Relaxed surfaces of Ru2O5 (C2/c)

Miller indices refer to the conventional cell with roughly a = 12.3 Å, b = 4.8 Å, c = 5.3 Å, beta = 101.9°. A slab's termination, or an adsorbate's site, needn't be the most stable one. Unless it was free, the lattice is the bulk crystal's, which may come from another functional.

A (100) slab with H added as an adsorbate (HO40Ru16), relaxed in RPBE with the first 30 atoms held:
57
Lattice="4.7768 5.3667 0 -4.7768 5.3667 0 0 0 26.5418" pbc="T T F"
O -2.088 4.082 6.03
O 2.689 4.082 6.03
O 0.28 4.924 7.147
O 0.28 10.291 7.147
O -0.225 2.28 7.152
O -0.225 7.647 7.152
Ru -1.251 3.822 7.501
Ru -1.251 9.189 7.501
Ru -3.727 6.467 7.816
Ru 1.049 6.467 7.816
O 2.057 2.813 8.417
O -2.078 5.491 8.383
O 2.699 5.491 8.383
O 2.057 8.18 8.417
O 0.318 1.243 9.59
O -0.357 3.93 9.57
O 0.318 6.609 9.59
O -0.357 9.297 9.57
Ru 1.252 2.925 10.316
Ru -1.241 5.54 10.315
Ru 3.536 5.54 10.315
Ru 1.252 8.292 10.316
O -2.695 4.481 10.849
O 2.082 4.481 10.849
O -2.14 7.122 10.762
O 2.637 7.122 10.762
O 0.415 2.74 12.024
O -0.415 5.401 12.018
O 4.362 5.401 12.018
O 0.415 8.107 12.024
O -2.08 3.656 13.194
O 2.685 3.657 13.202
O -2.648 6.375 13.264
O 2.14 6.378 13.275
Ru 1.242 2.578 13.73
Ru -1.258 5.221 13.72
Ru 3.528 5.207 13.728
Ru 1.246 7.959 13.727
O -0.319 1.529 14.449
O 0.339 4.231 14.478
O -0.326 6.911 14.451
O 0.364 9.573 14.48
O 2.082 2.638 15.644
O -2.048 5.325 15.621
O 2.692 5.293 15.614
O 2.072 7.997 15.655
Ru -1.066 1.627 16.223
Ru -1.054 7.084 16.226
Ru 1.14 4.339 16.4
Ru -3.505 4.313 16.535
O -0.233 3.162 16.845
O 0.237 0.47 16.881
O 0.182 5.89 16.926
O -0.272 8.59 16.908
O -2.663 4.039 18.004
O 2.007 4.244 18.133
H 1.484 4.752 18.782

A (100) slab with H added as an adsorbate (HO40Ru16), relaxed in RPBE with the first 30 atoms held:
57
Lattice="4.7768 5.3667 0 -4.7768 5.3667 0 0 0 26.5418" pbc="T T F"
O -2.088 4.082 6.03
O 2.689 4.082 6.03
O 0.28 4.924 7.147
O 0.28 10.291 7.147
O -0.225 2.28 7.152
O -0.225 7.647 7.152
Ru -1.251 3.822 7.501
Ru -1.251 9.189 7.501
Ru -3.727 6.467 7.816
Ru 1.049 6.467 7.816
O 2.057 2.813 8.417
O -2.078 5.491 8.383
O 2.699 5.491 8.383
O 2.057 8.18 8.417
O 0.318 1.243 9.59
O -0.357 3.93 9.57
O 0.318 6.609 9.59
O -0.357 9.297 9.57
Ru 1.252 2.925 10.316
Ru -1.241 5.54 10.315
Ru 3.536 5.54 10.315
Ru 1.252 8.292 10.316
O -2.695 4.481 10.849
O 2.082 4.481 10.849
O -2.14 7.122 10.762
O 2.637 7.122 10.762
O 0.415 2.74 12.024
O -0.415 5.401 12.018
O 4.362 5.401 12.018
O 0.415 8.107 12.024
O -2.102 3.659 13.206
O 2.698 3.657 13.209
O -2.645 6.381 13.265
O 2.123 6.376 13.265
Ru 1.241 2.596 13.726
Ru -1.248 5.212 13.702
Ru 3.516 5.224 13.728
Ru 1.232 7.955 13.739
O -0.328 1.535 14.448
O 0.355 4.212 14.474
O -0.352 6.904 14.474
O 0.346 9.56 14.542
O -2.049 5.327 15.6
O 2.709 5.345 15.619
O 2.063 2.652 15.668
O 2.061 8.015 15.656
Ru -1.07 1.685 16.222
Ru -1.133 6.969 16.238
Ru 1.22 4.334 16.518
Ru -3.503 4.363 16.49
O 0.231 0.509 16.875
O -0.288 3.224 16.905
O 0.185 5.852 16.89
O -0.304 8.591 17.114
H -1.038 9.11 17.546
O -2.66 4.036 17.945
O 2.135 4.11 17.991

A (100) slab with CH3 added as an adsorbate (CH3O40Ru16), relaxed in RPBE with the first 30 atoms held:
60
Lattice="4.7768 5.3667 0 -4.7768 5.3667 0 0 0 26.5418" pbc="T T F"
O -2.088 4.082 6.03
O 2.689 4.082 6.03
O 0.28 4.924 7.147
O 0.28 10.291 7.147
O -0.225 2.28 7.152
O -0.225 7.647 7.152
Ru -1.251 3.822 7.501
Ru -1.251 9.189 7.501
Ru -3.727 6.467 7.816
Ru 1.049 6.467 7.816
O 2.057 2.813 8.417
O -2.078 5.491 8.383
O 2.699 5.491 8.383
O 2.057 8.18 8.417
O 0.318 1.243 9.59
O -0.357 3.93 9.57
O 0.318 6.609 9.59
O -0.357 9.297 9.57
Ru 1.252 2.925 10.316
Ru -1.241 5.54 10.315
Ru 3.536 5.54 10.315
Ru 1.252 8.292 10.316
O -2.695 4.481 10.849
O 2.082 4.481 10.849
O -2.14 7.122 10.762
O 2.637 7.122 10.762
O 0.415 2.74 12.024
O -0.415 5.401 12.018
O 4.362 5.401 12.018
O 0.415 8.107 12.024
O -2.078 3.657 13.196
O 2.686 3.657 13.205
O -2.652 6.374 13.257
O 2.143 6.377 13.281
Ru 1.241 2.579 13.726
Ru -1.262 5.223 13.721
Ru 3.535 5.202 13.735
Ru 1.251 7.956 13.727
O -0.333 6.919 14.437
O -0.315 1.531 14.455
O 0.341 4.233 14.482
O 0.368 9.571 14.481
O 2.072 2.644 15.638
O -2.053 5.329 15.618
O 2.723 5.299 15.618
O 2.082 8 15.658
Ru -1.05 1.636 16.234
Ru -1.06 7.091 16.215
Ru 1.148 4.343 16.393
Ru -3.503 4.313 16.536
O 0.249 0.479 16.892
O -0.236 3.167 16.895
O 0.199 5.891 16.864
O -0.273 8.594 16.908
O -2.665 4.037 18.01
O 2.006 4.182 18.118
C 1.257 4.383 19.301
H 0.823 5.4 19.334
H 0.421 3.661 19.367
H 1.932 4.24 20.158

A (100) slab with CH3 added as an adsorbate (CH3O40Ru16), relaxed in RPBE with the first 30 atoms held:
60
Lattice="4.7768 5.3667 0 -4.7768 5.3667 0 0 0 26.5418" pbc="T T F"
O -2.088 4.082 6.03
O 2.689 4.082 6.03
O 0.28 4.924 7.147
O 0.28 10.291 7.147
O -0.225 2.28 7.152
O -0.225 7.647 7.152
Ru -1.251 3.822 7.501
Ru -1.251 9.189 7.501
Ru -3.727 6.467 7.816
Ru 1.049 6.467 7.816
O 2.057 2.813 8.417
O -2.078 5.491 8.383
O 2.699 5.491 8.383
O 2.057 8.18 8.417
O 0.318 1.243 9.59
O -0.357 3.93 9.57
O 0.318 6.609 9.59
O -0.357 9.297 9.57
Ru 1.252 2.925 10.316
Ru -1.241 5.54 10.315
Ru 3.536 5.54 10.315
Ru 1.252 8.292 10.316
O -2.695 4.481 10.849
O 2.082 4.481 10.849
O -2.14 7.122 10.762
O 2.637 7.122 10.762
O 0.415 2.74 12.024
O -0.415 5.401 12.018
O 4.362 5.401 12.018
O 0.415 8.107 12.024
O -2.078 3.657 13.199
O 2.683 3.655 13.212
O -2.653 6.37 13.254
O 2.145 6.377 13.283
Ru 1.238 2.573 13.725
Ru -1.258 5.224 13.722
Ru 3.538 5.195 13.738
Ru 1.252 7.953 13.726
O -0.339 6.923 14.428
O -0.315 1.531 14.462
O 0.334 4.225 14.492
O 0.367 9.573 14.471
O 2.069 2.653 15.645
O -2.064 5.33 15.62
O 2.731 5.308 15.611
O 2.084 8.001 15.661
Ru -1.047 1.639 16.238
Ru -1.054 7.069 16.226
Ru 1.152 4.324 16.393
Ru -3.505 4.31 16.539
O 0.2 5.87 16.839
O 0.25 0.48 16.894
O -0.236 3.161 16.94
O -0.288 8.605 16.891
O -2.672 4.034 18.012
O 2.021 4.245 18.137
H -2.205 7.597 18.381
C 2.03 3.07 18.893
H 1.006 2.705 19.095
H 2.561 3.261 19.838
